Relaxed structures: F-43m LiZnP(110) on I-42m Cu2ZnGeSe4(001)

4 cells of LiZnP(110) on 3 of Cu2ZnGeSe4(001), with [1-10] along [110]; the film is strained by +3.7% and −2.2% in the plane and −0.4% along its normal. The learned potential PET-MAD placed the film on the substrate, for up to three pairs of terminations. DFT then relaxed up to 6 Å on each side of the interface, with the rest of the substrate held and the rest of the film rigid, and the same atoms of each slab alone.

The interface (24 Cu, 12 Ge, 44 Li, 44 P, 48 Se and 56 Zn atoms), relaxed in r2SCAN+rVV10:
228
Lattice="5.5615 5.5615 0 -11.123 5.5615 0 0 0 56" pbc="T T F"
Cu -8.347 5.577 6.626
Cu -2.785 5.577 6.626
Cu 2.776 5.577 6.626
Se -1.16 1.509 6.815
Se -4.391 4.062 6.816
Se 1.171 4.062 6.816
Se -6.721 7.07 6.815
Se -1.16 7.07 6.815
Se -4.391 9.623 6.816
Zn -2.782 2.779 8.227
Zn 2.779 2.779 8.227
Zn -2.782 8.34 8.227
Ge -5.563 5.56 8.287
Ge -0.001 5.56 8.287
Ge 5.56 5.56 8.287
Se -6.938 4.201 9.725
Se -1.377 4.201 9.725
Se 4.185 4.201 9.725
Se -9.748 6.921 9.725
Se -4.187 6.921 9.725
Se 1.375 6.921 9.725
Cu -5.561 2.781 11.067
Cu 0 2.781 11.067
Cu -8.342 5.561 11.067
Cu -2.781 5.561 11.067
Cu 2.781 5.561 11.067
Cu -5.561 8.342 11.067
Se -1.417 1.417 12.411
Se -4.144 4.144 12.411
Se 1.417 4.144 12.411
Se -6.979 6.979 12.411
Se -1.417 6.979 12.411
Se -4.144 9.706 12.411
Zn 0 0 13.851
Ge -2.781 2.781 13.851
Ge 2.781 2.781 13.851
Zn -5.561 5.561 13.851
Zn 0 5.561 13.851
Ge -2.781 8.342 13.851
Se 1.417 1.417 15.29
Se -6.979 4.144 15.29
Se -1.417 4.144 15.29
Se 4.144 4.144 15.29
Se -4.144 6.979 15.29
Se 1.417 6.979 15.29
Cu -5.561 2.781 16.635
Cu 0 2.781 16.635
Cu -8.342 5.561 16.635
Cu -2.781 5.561 16.635
Cu 2.781 5.561 16.635
Cu -5.561 8.342 16.635
Se -1.363 1.363 17.979
Se -4.198 4.198 17.979
Se 1.363 4.198 17.979
Se -6.925 6.925 17.979
Se -1.363 6.925 17.979
Se -4.198 9.759 17.979
Ge 0 0 19.419
Zn -2.781 2.781 19.419
Zn 2.781 2.781 19.419
Ge -5.561 5.561 19.419
Ge 0 5.561 19.419
Zn -2.781 8.342 19.419
Se 1.364 1.364 20.858
Se -6.925 4.198 20.858
Se -1.363 4.198 20.858
Se 4.198 4.198 20.858
Se -4.198 6.925 20.858
Se 1.364 6.925 20.858
Cu 0.003 2.784 22.146
Cu 2.749 5.532 22.184
Cu -8.339 5.56 22.221
Cu -2.784 5.563 22.217
Cu -0.005 8.34 22.199
Cu -5.548 8.35 22.222
Se -1.416 1.418 23.428
Se 1.388 4.114 23.499
Se -4.204 4.185 23.546
Se -6.936 6.95 23.571
Se -1.43 7.007 23.558
Se -4.09 9.671 23.589
Ge -2.802 2.748 24.869
Zn 5.518 5.552 24.893
Ge -8.355 8.324 24.932
Zn 0.005 5.582 24.953
Zn -5.529 5.606 25.126
Ge -2.678 8.384 25.119
Se -1.643 4.298 26.335
Se 3.964 4.281 26.303
Se 1.543 6.891 26.312
Se -9.59 6.785 26.359
Cu -0.069 2.755 26.641
Se -4.121 7.057 26.553
Se -6.922 4.223 26.681
Cu -4.829 3.328 27.333
Cu -5.373 8.842 27.448
Li -3.228 5.772 28.692
Li 3.642 4.285 28.905
Li 1.036 1.535 28.966
Li -0.903 8.421 29.068
P -3.674 3.291 29.29
P -0.805 5.998 29.253
P -7.633 7.373 29.297
P -4.87 10.141 29.258
Zn -1.373 3.766 29.506
Zn -8.195 5.155 29.582
Zn 1.39 6.594 29.583
Zn -5.443 7.888 29.736
P -0.077 2.491 31.124
P 2.7 5.287 31.149
Zn 5.112 5.631 31.142
Zn 2.391 2.844 31.178
Zn -4.617 4.273 31.232
Zn -1.787 6.981 31.242
Li -2.524 2.17 31.269
P -7.015 3.887 31.263
Li 0.255 4.925 31.265
P -4.195 6.66 31.267
Li -3.856 9.114 31.335
Li -6.659 6.319 31.358
Li 0.921 1.51 33.197
P -3.551 3.206 33.25
Zn -1.13 3.557 33.244
Li 3.704 4.293 33.209
Zn 1.656 6.342 33.243
Li -0.436 8.43 33.25
P -4.969 10.182 33.24
Zn -8.105 4.972 33.268
Li -3.214 5.652 33.259
P -0.762 5.978 33.262
P -7.744 7.4 33.267
Zn -5.302 7.75 33.258
Li -2.525 2.18 35.245
P -0.082 2.516 35.246
Zn 2.355 2.861 35.244
P -7.033 3.906 35.246
Zn -4.597 4.252 35.244
Li 0.256 4.961 35.245
P 2.699 5.296 35.246
Zn 5.136 5.642 35.244
Li -6.696 6.351 35.245
P -4.253 6.687 35.246
Zn -1.816 7.032 35.244
Li -3.916 9.132 35.245
Li 0.951 1.485 37.248
P -3.558 3.211 37.249
Zn -1.121 3.556 37.248
Li 3.732 4.266 37.248
Zn -8.073 4.947 37.248
Li -3.22 5.656 37.248
P -0.777 5.991 37.249
Zn 1.66 6.337 37.248
P -7.729 7.382 37.249
Zn -5.292 7.728 37.248
Li -0.44 8.437 37.248
P -4.948 10.163 37.249
Li -2.525 2.18 39.252
P -0.082 2.516 39.253
Zn 2.355 2.861 39.251
P -7.033 3.906 39.253
Zn -4.597 4.252 39.251
Li 0.256 4.961 39.252
P 2.699 5.296 39.253
Zn 5.136 5.642 39.251
Li -6.696 6.351 39.252
P -4.253 6.687 39.253
Zn -1.816 7.032 39.251
Li -3.916 9.132 39.252
Li 0.951 1.485 41.255
P -3.558 3.211 41.257
Zn -1.121 3.556 41.255
Li 3.732 4.266 41.255
Zn -8.073 4.947 41.255
Li -3.22 5.656 41.255
P -0.777 5.991 41.257
Zn 1.66 6.337 41.255
P -7.729 7.382 41.257
Zn -5.292 7.728 41.255
Li -0.44 8.437 41.255
P -4.948 10.163 41.257
Li -2.525 2.18 43.259
P -0.082 2.516 43.26
Zn 2.355 2.861 43.258
P -7.033 3.906 43.26
Zn -4.597 4.252 43.258
Li 0.256 4.961 43.259
P 2.699 5.296 43.26
Zn 5.136 5.642 43.258
Li -6.696 6.351 43.259
P -4.253 6.687 43.26
Zn -1.816 7.032 43.258
Li -3.916 9.132 43.259
P -3.565 3.219 45.233
Zn -1.133 3.568 45.24
Zn -8.085 4.959 45.24
P -0.784 5.999 45.233
Zn 1.648 6.349 45.24
P -7.736 7.39 45.233
Zn -5.304 7.739 45.24
P -4.955 10.171 45.233
Li 0.945 1.492 45.259
Li 3.725 4.273 45.259
Li -3.227 5.663 45.259
Li -0.446 8.444 45.259
Li -2.48 2.135 47.164
Li 0.301 4.916 47.164
Li -6.651 6.306 47.164
Li -3.87 9.087 47.164
P -0.053 2.49 47.294
Zn 2.386 2.829 47.284
P -7.005 3.88 47.294
Zn -4.565 4.22 47.284
P 2.727 5.271 47.294
Zn 5.167 5.61 47.284
P -4.225 6.661 47.294
Zn -1.785 7 47.284
Zn -1.358 3.796 48.826
Zn -8.31 5.186 48.826
Zn 1.422 6.577 48.826
Zn -5.529 7.967 48.826
P -3.554 3.209 49.245
P -0.774 5.99 49.245
P -7.726 7.38 49.245
P -4.945 10.161 49.245
Li 0.954 1.487 49.432
Li 3.735 4.268 49.432
Li -3.217 5.658 49.432
Li -0.436 8.439 49.432

The strained slab of F-43m LiZnP(110) alone (44 Li, 44 P and 44 Zn atoms), relaxed in r2SCAN+rVV10:
132
Lattice="5.5615 5.5615 0 -11.123 5.5615 0 0 0 33.6" pbc="T T F"
Li 0.941 1.504 6.573
Li 3.721 4.285 6.573
Li -3.231 5.675 6.573
Li -0.45 8.456 6.573
P -3.549 3.211 6.776
P -0.768 5.992 6.776
P -7.72 7.382 6.776
P -4.939 10.163 6.776
Zn -1.357 3.801 7.218
Zn -8.309 5.191 7.218
Zn 1.423 6.581 7.218
Zn -5.529 7.972 7.218
Zn 2.387 2.836 8.737
Zn -4.564 4.226 8.737
Zn 5.168 5.617 8.737
Zn -1.784 7.007 8.737
P -0.053 2.495 8.751
P -7.004 3.885 8.751
P 2.728 5.275 8.751
P -4.224 6.666 8.751
Li -2.487 2.149 8.865
Li 0.294 4.929 8.865
Li -6.658 6.32 8.865
Li -3.877 9.101 8.865
Li 0.944 1.499 10.78
P -3.555 3.216 10.807
Zn -1.129 3.571 10.809
Li 3.725 4.28 10.78
Zn -8.08 4.961 10.809
Li -3.227 5.67 10.78
P -0.774 5.997 10.807
Zn 1.652 6.351 10.809
P -7.726 7.387 10.807
Zn -5.3 7.742 10.809
Li -0.446 8.451 10.78
P -4.945 10.168 10.807
Li -2.522 2.183 12.792
P -0.079 2.519 12.794
Zn 2.358 2.865 12.792
P -7.03 3.909 12.794
Zn -4.594 4.255 12.792
Li 0.259 4.964 12.792
P 2.702 5.3 12.794
Zn 5.139 5.646 12.792
Li -6.693 6.354 12.792
P -4.25 6.69 12.794
Zn -1.813 7.036 12.792
Li -3.912 9.135 12.792
Li 0.954 1.488 14.796
P -3.554 3.214 14.797
Zn -1.118 3.56 14.796
Li 3.735 4.269 14.796
Zn -8.07 4.95 14.796
Li -3.217 5.659 14.796
P -0.774 5.995 14.797
Zn 1.663 6.341 14.796
P -7.726 7.385 14.797
Zn -5.289 7.731 14.796
Li -0.436 8.44 14.796
P -4.945 10.166 14.797
Li -2.522 2.183 16.799
P -0.079 2.519 16.801
Zn 2.358 2.865 16.799
P -7.03 3.909 16.801
Zn -4.594 4.255 16.799
Li 0.259 4.964 16.799
P 2.702 5.3 16.801
Zn 5.139 5.646 16.799
Li -6.693 6.354 16.799
P -4.25 6.69 16.801
Zn -1.813 7.036 16.799
Li -3.912 9.135 16.799
Li 0.954 1.488 18.803
P -3.554 3.214 18.804
Zn -1.118 3.56 18.802
Li 3.735 4.269 18.803
Zn -8.07 4.95 18.802
Li -3.217 5.659 18.803
P -0.774 5.995 18.804
Zn 1.663 6.341 18.802
P -7.726 7.385 18.804
Zn -5.289 7.731 18.802
Li -0.436 8.44 18.803
P -4.945 10.166 18.804
Li -2.522 2.183 20.806
P -0.079 2.519 20.808
Zn 2.358 2.865 20.806
P -7.03 3.909 20.808
Zn -4.594 4.255 20.806
Li 0.259 4.964 20.806
P 2.702 5.3 20.808
Zn 5.139 5.646 20.806
Li -6.693 6.354 20.806
P -4.25 6.69 20.808
Zn -1.813 7.036 20.806
Li -3.912 9.135 20.806
Li 0.948 1.495 22.807
P -3.562 3.222 22.781
Zn -1.13 3.572 22.788
Li 3.728 4.276 22.807
Zn -8.082 4.962 22.788
Li -3.223 5.667 22.807
P -0.781 6.003 22.781
Zn 1.651 6.353 22.788
P -7.733 7.393 22.781
Zn -5.301 7.743 22.788
Li -0.443 8.447 22.807
P -4.952 10.174 22.781
Li -2.477 2.138 24.712
Li 0.304 4.919 24.712
Li -6.648 6.309 24.712
Li -3.867 9.09 24.712
P -0.05 2.493 24.841
Zn 2.389 2.833 24.832
P -7.002 3.884 24.841
Zn -4.562 4.223 24.832
P 2.73 5.274 24.841
Zn 5.17 5.613 24.832
P -4.221 6.664 24.841
Zn -1.782 7.004 24.832
Zn -1.355 3.799 26.374
Zn -8.307 5.19 26.374
Zn 1.425 6.58 26.374
Zn -5.526 7.971 26.374
P -3.551 3.212 26.793
P -0.771 5.993 26.793
P -7.723 7.383 26.793
P -4.942 10.164 26.793
Li 0.957 1.49 26.98
Li 3.738 4.271 26.98
Li -3.214 5.662 26.98
Li -0.433 8.442 26.98
